Relaxed structures: P63/mmc Ta2AlC(0001) on R3m BaTiO3(11-20)

11 cells of Ta2AlC(0001) on 4 of BaTiO3(11-20), with [5-4-10] along [1-10-1]; the film is strained by +3.8% and −2.5% in the plane and −0.1% along its normal. The learned potential PET-MAD placed the film on the substrate, for up to three pairs of terminations. DFT then relaxed up to 6 Å on each side of the interface, with the rest of the substrate held and the rest of the film rigid, and the same atoms of each slab alone.

The interface (22 Al, 28 Ba, 22 C, 84 O, 44 Ta and 28 Ti atoms), relaxed in r2SCAN+rVV10:
228
Lattice="8.0031 0 0 0.0307 11.3289 0 0 0 46.08" pbc="T T F"
O 1.975 4.232 6.673
O 5.977 4.232 6.673
O 1.99 9.896 6.673
O 5.992 9.896 6.673
Ba 3.998 5.642 7.705
Ba 7.999 5.642 7.705
Ba 4.013 11.307 7.705
Ba 8.014 11.307 7.705
O 3.96 2.667 7.849
O 7.962 2.667 7.849
O 3.976 8.331 7.849
O 7.977 8.331 7.849
Ti 2.004 3.031 7.928
Ti 6.006 3.031 7.928
Ti 2.02 8.695 7.928
Ti 6.021 8.695 7.928
O 1.957 1.244 9.189
O 5.959 1.244 9.189
O 1.973 6.909 9.189
O 5.974 6.909 9.189
O 1.97 4.158 9.34
O 5.972 4.158 9.34
O 1.986 9.822 9.34
O 5.987 9.822 9.34
Ti 2.058 0.079 10.647
Ti 6.06 0.079 10.647
Ti 2.073 5.744 10.647
Ti 6.075 5.744 10.647
Ba 4.006 2.823 10.703
Ba 8.008 2.823 10.703
O 3.941 5.612 10.65
O 7.942 5.612 10.65
Ba 4.021 8.488 10.703
Ba 8.023 8.488 10.703
O 3.956 11.277 10.65
O 7.958 11.277 10.65
O 1.961 1.338 12.068
O 5.963 1.338 12.068
O 1.969 4.17 12.103
O 5.971 4.17 12.103
O 1.977 7.002 12.068
O 5.978 7.002 12.068
O 1.984 9.834 12.103
O 5.986 9.834 12.103
O 3.941 2.771 13.499
O 7.943 2.771 13.499
Ti 2.047 2.886 13.499
Ti 6.048 2.886 13.499
Ba 4.014 5.661 13.499
Ba 8.016 5.661 13.499
O 3.957 8.436 13.499
O 7.958 8.436 13.499
Ti 2.062 8.551 13.499
Ti 6.064 8.551 13.499
Ba 4.03 11.325 13.499
Ba 8.031 11.325 13.499
O 1.961 1.338 14.93
O 5.963 1.338 14.93
O 1.969 4.17 14.895
O 5.971 4.17 14.895
O 1.977 7.002 14.93
O 5.978 7.002 14.93
O 1.984 9.834 14.895
O 5.986 9.834 14.895
Ti 2.039 0.054 16.326
Ti 6.041 0.054 16.326
Ba 4.007 2.829 16.326
Ba 8.008 2.829 16.326
O 3.949 5.604 16.326
O 7.95 5.604 16.326
Ti 2.054 5.718 16.326
Ti 6.056 5.718 16.326
Ba 4.022 8.493 16.326
Ba 8.024 8.493 16.326
O 3.964 11.268 16.326
O 7.966 11.268 16.326
O 1.961 1.338 17.722
O 5.963 1.338 17.722
O 1.977 7.002 17.722
O 5.978 7.002 17.722
O 1.969 4.17 17.757
O 5.971 4.17 17.757
O 1.984 9.834 17.757
O 5.986 9.834 17.757
O 3.941 2.771 19.153
O 7.943 2.771 19.153
Ti 2.047 2.886 19.153
Ti 6.048 2.886 19.153
Ba 4.014 5.661 19.153
Ba 8.016 5.661 19.153
O 3.957 8.436 19.153
O 7.958 8.436 19.153
Ti 2.062 8.551 19.153
Ti 6.064 8.551 19.153
Ba 4.03 11.325 19.153
Ba 8.031 11.325 19.153
O 5.996 4.223 20.533
O 1.96 1.381 20.649
O 1.991 4.221 20.598
O 1.989 7.054 20.626
O 5.994 7.078 20.604
O 1.997 9.89 20.587
O 6.007 9.897 20.604
O 5.976 1.386 20.66
Ti 2.018 5.672 21.897
Ba 4.038 8.46 21.918
Ba 7.978 8.464 21.898
Ti 2.025 11.307 21.902
Ti 5.967 0.056 21.965
Ba 4.022 2.806 21.991
Ba 7.973 2.819 22.009
O 0.034 5.644 22.012
O 3.98 5.642 21.955
Ti 5.964 5.576 21.965
O 3.998 11.293 21.99
O 7.995 11.294 22.042
O 5.958 4.235 23.239
O 2.143 4.163 23.542
O 2.079 7.075 23.5
O 2.024 9.883 23.451
O 2.084 1.364 23.574
O 5.938 1.35 23.561
O 5.872 7.037 23.551
O 5.876 9.828 23.558
Ba 0.026 5.578 24.647
O 7.945 8.407 24.708
Ti 1.904 8.501 24.692
Ba 3.99 11.228 24.746
Ba 7.991 11.312 24.7
O 0.136 2.788 24.82
Ti 1.993 2.759 24.763
Ba 4.036 5.585 24.77
Ti 6.153 8.439 24.756
Ti 6.065 2.729 25.146
O 4.016 2.659 25.437
O 3.527 8.526 25.564
O 6.147 4.439 25.793
O 1.478 9.97 26.385
O 6.002 9.31 26.529
O 1.833 4.967 26.573
Ta 4.15 2.335 27.612
Ta 2.694 8.624 27.613
Ta 1.945 0.28 27.806
Ta 1.201 3.408 27.841
Ta 6.271 4.431 27.766
Ta 7.857 9.607 27.84
Ta 7.014 1.411 27.881
Ta 0.573 6.516 27.875
Ta 5.606 7.548 27.859
Ta 4.937 10.641 27.904
Ta 3.392 5.519 27.971
C 3.64 0.695 29.03
C 5.801 2.745 29.048
C 2.943 3.714 28.994
C 0.014 4.787 29.033
C 7.318 7.906 29.036
C 4.402 8.909 29.013
C 0.757 1.665 29.065
C 5.151 5.807 29.093
C 2.228 6.898 29.062
C 1.537 9.931 29.075
C 6.638 10.954 29.054
Ta 5.357 1.02 30.297
Ta 2.484 2.036 30.267
Ta 7.556 3.069 30.298
Ta 4.641 4.087 30.288
Ta 1.731 5.11 30.307
Ta 6.848 6.159 30.284
Ta 3.939 7.208 30.309
Ta 1.034 8.22 30.288
Ta 6.125 9.243 30.313
Ta 3.225 10.269 30.277
Ta 0.308 11.308 30.306
Al 2.024 0.311 32.515
Al 7.119 1.341 32.515
Al 4.212 2.371 32.515
Al 1.304 3.401 32.515
Al 6.4 4.431 32.515
Al 3.493 5.461 32.515
Al 0.585 6.491 32.515
Al 5.681 7.521 32.515
Al 2.773 8.551 32.515
Al 7.869 9.58 32.515
Al 4.962 10.61 32.515
Ta 5.395 1.007 34.737
Ta 2.487 2.037 34.737
Ta 7.583 3.067 34.737
Ta 4.676 4.097 34.737
Ta 1.768 5.127 34.737
Ta 6.864 6.157 34.737
Ta 3.956 7.186 34.737
Ta 1.049 8.216 34.737
Ta 6.145 9.246 34.737
Ta 3.237 10.276 34.737
Ta 0.33 11.306 34.737
C 3.685 0.664 35.993
C 0.778 1.694 35.993
C 5.873 2.724 35.993
C 2.966 3.754 35.993
C 0.059 4.784 35.993
C 5.154 5.814 35.993
C 2.247 6.844 35.993
C 7.342 7.874 35.993
C 4.435 8.904 35.993
C 1.528 9.934 35.993
C 6.623 10.964 35.993
Ta 1.971 0.325 37.237
Ta 7.067 1.355 37.237
Ta 4.159 2.385 37.237
Ta 1.252 3.415 37.237
Ta 6.348 4.445 37.237
Ta 3.44 5.475 37.237
Ta 0.533 6.505 37.237
Ta 5.629 7.535 37.237
Ta 2.721 8.565 37.237
Ta 7.817 9.595 37.237
Ta 4.909 10.624 37.237
Al 5.361 1.016 39.453
Al 2.454 2.046 39.453
Al 7.549 3.076 39.453
Al 4.642 4.106 39.453
Al 1.735 5.136 39.453
Al 6.83 6.166 39.453
Al 3.923 7.195 39.453
Al 1.015 8.226 39.453
Al 6.111 9.255 39.453
Al 3.204 10.285 39.453
Al 0.296 11.315 39.453

The strained slab of P63/mmc Ta2AlC(0001) alone (22 Al, 22 C and 44 Ta atoms), relaxed in r2SCAN+rVV10:
88
Lattice="8.0031 0 0 0.0307 11.3289 0 0 0 25.6" pbc="T T F"
Ta 1.941 0.395 7.036
Ta 7.037 1.425 7.036
Ta 4.13 2.455 7.036
Ta 1.222 3.485 7.036
Ta 6.318 4.515 7.036
Ta 3.41 5.545 7.036
Ta 0.503 6.575 7.036
Ta 5.599 7.605 7.036
Ta 2.691 8.635 7.036
Ta 7.787 9.664 7.036
Ta 4.879 10.694 7.036
C 3.652 0.728 8.211
C 0.745 1.758 8.211
C 5.84 2.788 8.211
C 2.933 3.818 8.211
C 0.025 4.848 8.211
C 5.121 5.878 8.211
C 2.214 6.908 8.211
C 7.309 7.938 8.211
C 4.402 8.968 8.211
C 1.494 9.998 8.211
C 6.59 11.027 8.211
Ta 0.266 0.033 9.468
Ta 5.362 1.063 9.468
Ta 2.454 2.093 9.468
Ta 7.55 3.123 9.468
Ta 4.642 4.153 9.468
Ta 1.735 5.183 9.468
Ta 6.831 6.213 9.468
Ta 3.923 7.242 9.468
Ta 1.016 8.272 9.468
Ta 6.111 9.302 9.468
Ta 3.204 10.332 9.468
Al 2.013 0.374 11.695
Al 7.108 1.403 11.695
Al 4.201 2.433 11.695
Al 1.293 3.463 11.695
Al 6.389 4.493 11.695
Al 3.482 5.523 11.695
Al 0.574 6.553 11.695
Al 5.67 7.583 11.695
Al 2.763 8.613 11.695
Al 7.858 9.643 11.695
Al 4.951 10.673 11.695
Ta 0.288 0.039 13.917
Ta 5.384 1.069 13.917
Ta 2.476 2.099 13.917
Ta 7.572 3.129 13.917
Ta 4.665 4.159 13.917
Ta 1.757 5.189 13.917
Ta 6.853 6.219 13.917
Ta 3.945 7.249 13.917
Ta 1.038 8.278 13.917
Ta 6.134 9.308 13.917
Ta 3.226 10.338 13.917
C 3.674 0.727 15.173
C 0.767 1.757 15.173
C 5.862 2.787 15.173
C 2.955 3.816 15.173
C 0.048 4.846 15.173
C 5.143 5.876 15.173
C 2.236 6.906 15.173
C 7.331 7.936 15.173
C 4.424 8.966 15.173
C 1.517 9.996 15.173
C 6.612 11.026 15.173
Ta 1.96 0.388 16.417
Ta 7.056 1.417 16.417
Ta 4.148 2.447 16.417
Ta 1.241 3.477 16.417
Ta 6.337 4.507 16.417
Ta 3.429 5.537 16.417
Ta 0.522 6.567 16.417
Ta 5.617 7.597 16.417
Ta 2.71 8.627 16.417
Ta 7.806 9.657 16.417
Ta 4.898 10.687 16.417
Al 0.255 0.048 18.633
Al 5.35 1.078 18.633
Al 2.443 2.108 18.633
Al 7.538 3.138 18.633
Al 4.631 4.168 18.633
Al 1.724 5.198 18.633
Al 6.819 6.228 18.633
Al 3.912 7.258 18.633
Al 1.004 8.288 18.633
Al 6.1 9.318 18.633
Al 3.193 10.348 18.633

The interface (22 Al, 28 Ba, 22 C, 84 O, 44 Ta and 28 Ti atoms), relaxed in r2SCAN+rVV10:
228
Lattice="8.0031 0 0 0.0307 11.3289 0 0 0 46.08" pbc="T T F"
O 1.975 4.232 6.606
O 5.977 4.232 6.606
O 1.99 9.896 6.606
O 5.992 9.896 6.606
Ba 3.998 5.642 7.638
Ba 7.999 5.642 7.638
Ba 4.013 11.307 7.638
Ba 8.014 11.307 7.638
O 3.96 2.667 7.781
O 7.962 2.667 7.781
O 3.976 8.331 7.781
O 7.977 8.331 7.781
Ti 2.004 3.031 7.861
Ti 6.006 3.031 7.861
Ti 2.02 8.695 7.861
Ti 6.021 8.695 7.861
O 1.957 1.244 9.122
O 5.959 1.244 9.122
O 1.973 6.909 9.122
O 5.974 6.909 9.122
O 1.97 4.158 9.272
O 5.972 4.158 9.272
O 1.986 9.822 9.272
O 5.987 9.822 9.272
Ti 2.058 0.079 10.58
Ti 6.06 0.079 10.58
Ba 4.006 2.823 10.636
Ba 8.008 2.823 10.636
O 3.941 5.612 10.583
O 7.942 5.612 10.583
Ti 2.073 5.744 10.58
Ti 6.075 5.744 10.58
Ba 4.021 8.488 10.636
Ba 8.023 8.488 10.636
O 3.956 11.277 10.583
O 7.958 11.277 10.583
O 1.961 1.338 12.001
O 5.963 1.338 12.001
O 1.969 4.17 12.036
O 5.971 4.17 12.036
O 1.977 7.002 12.001
O 5.978 7.002 12.001
O 1.984 9.834 12.036
O 5.986 9.834 12.036
O 3.941 2.771 13.432
O 7.943 2.771 13.432
Ti 2.047 2.886 13.432
Ti 6.048 2.886 13.432
Ba 4.014 5.661 13.432
Ba 8.016 5.661 13.432
O 3.957 8.436 13.432
O 7.958 8.436 13.432
Ti 2.062 8.551 13.432
Ti 6.064 8.551 13.432
Ba 4.03 11.325 13.432
Ba 8.031 11.325 13.432
O 1.969 4.17 14.828
O 5.971 4.17 14.828
O 1.984 9.834 14.828
O 5.986 9.834 14.828
O 1.961 1.338 14.863
O 5.963 1.338 14.863
O 1.977 7.002 14.863
O 5.978 7.002 14.863
Ti 2.039 0.054 16.259
Ti 6.041 0.054 16.259
Ba 4.007 2.829 16.259
Ba 8.008 2.829 16.259
O 3.949 5.604 16.259
O 7.95 5.604 16.259
Ti 2.054 5.718 16.259
Ti 6.056 5.718 16.259
Ba 4.022 8.493 16.259
Ba 8.024 8.493 16.259
O 3.964 11.268 16.259
O 7.966 11.268 16.259
O 1.961 1.338 17.654
O 5.963 1.338 17.654
O 1.969 4.17 17.69
O 5.971 4.17 17.69
O 1.977 7.002 17.654
O 5.978 7.002 17.654
O 1.984 9.834 17.69
O 5.986 9.834 17.69
O 3.941 2.771 19.085
O 7.943 2.771 19.085
Ti 2.047 2.886 19.085
Ti 6.048 2.886 19.085
Ba 4.014 5.661 19.085
Ba 8.016 5.661 19.085
O 3.957 8.436 19.085
O 7.958 8.436 19.085
Ti 2.062 8.551 19.085
Ti 6.064 8.551 19.085
Ba 4.03 11.325 19.085
Ba 8.031 11.325 19.085
O 1.974 4.19 20.499
O 5.967 4.189 20.525
O 1.999 9.874 20.502
O 5.999 9.877 20.514
O 1.968 1.365 20.574
O 5.97 1.362 20.573
O 1.984 7.015 20.566
O 5.983 7.019 20.559
Ti 2.015 0.018 21.896
Ba 0.008 2.785 21.913
Ba 3.985 2.788 21.909
O 7.943 5.581 21.922
Ti 2.045 5.653 21.9
Ti 6.047 5.672 21.866
Ba 0.044 8.454 21.875
Ba 4.016 8.456 21.865
Ti 6.048 11.321 21.862
O 3.958 5.58 21.951
O 3.984 11.279 21.963
O 7.98 11.27 21.955
O 1.924 4.124 23.326
O 1.993 9.798 23.312
O 6.006 9.827 23.349
O 1.96 6.908 23.412
O 5.995 6.927 23.391
O 1.926 1.293 23.461
O 5.968 1.297 23.465
O 5.973 4.151 23.455
O 3.956 8.281 24.574
Ti 2.129 8.522 24.628
Ti 6.109 8.48 24.576
O 3.893 2.719 24.724
Ti 6.028 2.769 24.66
Ti 2.06 2.851 24.741
Ba 0.023 5.586 24.691
Ba 3.993 5.564 24.715
O 7.983 8.376 24.686
Ba 0.068 11.236 24.741
Ba 4.023 11.237 24.752
O 7.864 2.705 24.886
O 1.903 4.303 26.057
O 2.233 9.768 26.053
O 5.861 9.386 26.167
O 5.735 3.517 26.497
Al 2.138 1.569 27.695
Al 6.979 2.743 27.74
Al 1.511 4.558 27.773
Al 6.329 6.023 27.79
Al 2.627 9.827 27.78
Al 5.139 0.64 27.918
Al 4.445 3.526 27.855
Al 3.53 6.939 27.858
Al 0.643 7.605 27.868
Al 5.77 8.957 27.867
Al 7.746 11.155 28
Ta 7.635 4.412 29.935
Ta 3.253 0.246 30.012
Ta 2.567 3.33 29.99
Ta 4.718 5.421 30.01
Ta 3.995 8.523 30.012
Ta 1.07 9.533 29.995
Ta 0.366 1.333 30.073
Ta 5.474 2.322 30.079
Ta 1.827 6.427 30.063
Ta 6.903 7.503 30.071
Ta 6.185 10.577 30.104
C 6.656 0.973 31.318
C 3.734 1.985 31.27
C 0.828 3.065 31.251
C 5.937 4.072 31.257
C 3.019 5.064 31.265
C 0.092 6.11 31.265
C 5.18 7.149 31.273
C 2.28 8.181 31.263
C 7.389 9.215 31.307
C 4.462 10.236 31.296
C 1.569 11.261 31.265
Ta 4.92 0.633 32.539
Ta 2.021 1.668 32.515
Ta 7.124 2.715 32.527
Ta 4.21 3.724 32.512
Ta 1.297 4.754 32.506
Ta 6.394 5.779 32.516
Ta 3.484 6.807 32.519
Ta 0.579 7.844 32.527
Ta 5.663 8.868 32.535
Ta 2.753 9.902 32.517
Ta 7.875 10.935 32.546
Al 3.18 0.298 34.744
Al 0.272 1.328 34.744
Al 5.368 2.358 34.744
Al 2.461 3.388 34.744
Al 7.556 4.418 34.744
Al 4.649 5.448 34.744
Al 1.742 6.478 34.744
Al 6.837 7.508 34.744
Al 3.93 8.537 34.744
Al 1.022 9.567 34.744
Al 6.118 10.597 34.744
Ta 4.907 0.634 36.947
Ta 1.999 1.664 36.947
Ta 7.095 2.694 36.947
Ta 4.188 3.724 36.947
Ta 1.28 4.754 36.947
Ta 6.376 5.784 36.947
Ta 3.468 6.814 36.947
Ta 0.561 7.844 36.947
Ta 5.657 8.874 36.947
Ta 2.749 9.903 36.947
Ta 7.845 10.933 36.947
C 6.622 0.973 38.197
C 3.715 2.003 38.197
C 0.807 3.033 38.197
C 5.903 4.063 38.197
C 2.995 5.093 38.197
C 0.088 6.123 38.197
C 5.184 7.153 38.197
C 2.276 8.182 38.197
C 7.372 9.212 38.197
C 4.465 10.242 38.197
C 1.557 11.272 38.197
Ta 3.224 0.287 39.473
Ta 0.317 1.317 39.473
Ta 5.412 2.347 39.473
Ta 2.505 3.377 39.473
Ta 7.601 4.407 39.473
Ta 4.693 5.436 39.473
Ta 1.786 6.466 39.473
Ta 6.882 7.496 39.473
Ta 3.974 8.526 39.473
Ta 1.067 9.556 39.473
Ta 6.162 10.586 39.473

The strained slab of P63/mmc Ta2AlC(0001) alone (22 Al, 22 C and 44 Ta atoms), relaxed in r2SCAN+rVV10:
88
Lattice="8.0031 0 0 0.0307 11.3289 0 0 0 25.6" pbc="T T F"
Al 5.018 0.585 6.972
Al 2.111 1.614 6.973
Al 7.206 2.645 6.973
Al 4.298 3.675 6.973
Al 1.391 4.705 6.973
Al 6.487 5.735 6.973
Al 3.579 6.765 6.973
Al 0.673 7.795 6.973
Al 5.768 8.825 6.973
Al 2.86 9.854 6.973
Al 7.956 10.884 6.973
Ta 3.296 0.24 9.199
Ta 0.388 1.27 9.199
Ta 5.484 2.3 9.198
Ta 2.576 3.33 9.199
Ta 7.672 4.36 9.198
Ta 4.765 5.39 9.199
Ta 1.857 6.42 9.199
Ta 6.953 7.45 9.199
Ta 4.045 8.48 9.199
Ta 1.138 9.509 9.199
Ta 6.234 10.539 9.199
C 6.666 0.939 10.441
C 3.758 1.969 10.441
C 0.851 2.999 10.441
C 5.946 4.028 10.441
C 3.039 5.058 10.441
C 0.132 6.088 10.441
C 5.227 7.118 10.441
C 2.32 8.148 10.441
C 7.415 9.178 10.441
C 4.508 10.208 10.441
C 1.601 11.238 10.441
Ta 4.951 0.604 11.693
Ta 2.043 1.634 11.693
Ta 7.139 2.664 11.693
Ta 4.232 3.694 11.693
Ta 1.324 4.724 11.693
Ta 6.42 5.754 11.693
Ta 3.513 6.784 11.693
Ta 0.605 7.814 11.693
Ta 5.701 8.844 11.693
Ta 2.793 9.873 11.693
Ta 7.889 10.903 11.693
Al 3.219 0.264 13.907
Al 0.312 1.294 13.907
Al 5.407 2.324 13.907
Al 2.5 3.354 13.907
Al 7.596 4.384 13.907
Al 4.688 5.414 13.907
Al 1.781 6.444 13.907
Al 6.876 7.474 13.907
Al 3.969 8.504 13.907
Al 1.062 9.534 13.907
Al 6.157 10.563 13.907
Ta 4.946 0.601 16.11
Ta 2.038 1.63 16.11
Ta 7.134 2.66 16.11
Ta 4.227 3.69 16.11
Ta 1.319 4.72 16.11
Ta 6.415 5.75 16.11
Ta 3.508 6.78 16.11
Ta 0.6 7.81 16.11
Ta 5.696 8.84 16.11
Ta 2.788 9.87 16.11
Ta 7.884 10.9 16.11
C 6.661 0.939 17.36
C 3.754 1.969 17.36
C 0.846 2.999 17.36
C 5.942 4.029 17.36
C 3.035 5.059 17.36
C 0.127 6.089 17.36
C 5.223 7.119 17.36
C 2.316 8.149 17.36
C 7.411 9.179 17.36
C 4.504 10.208 17.36
C 1.596 11.238 17.36
Ta 3.264 0.253 18.636
Ta 0.356 1.283 18.636
Ta 5.452 2.313 18.636
Ta 2.544 3.343 18.636
Ta 7.64 4.373 18.636
Ta 4.733 5.403 18.636
Ta 1.825 6.433 18.636
Ta 6.921 7.463 18.636
Ta 4.013 8.492 18.636
Ta 1.106 9.522 18.636
Ta 6.202 10.552 18.636
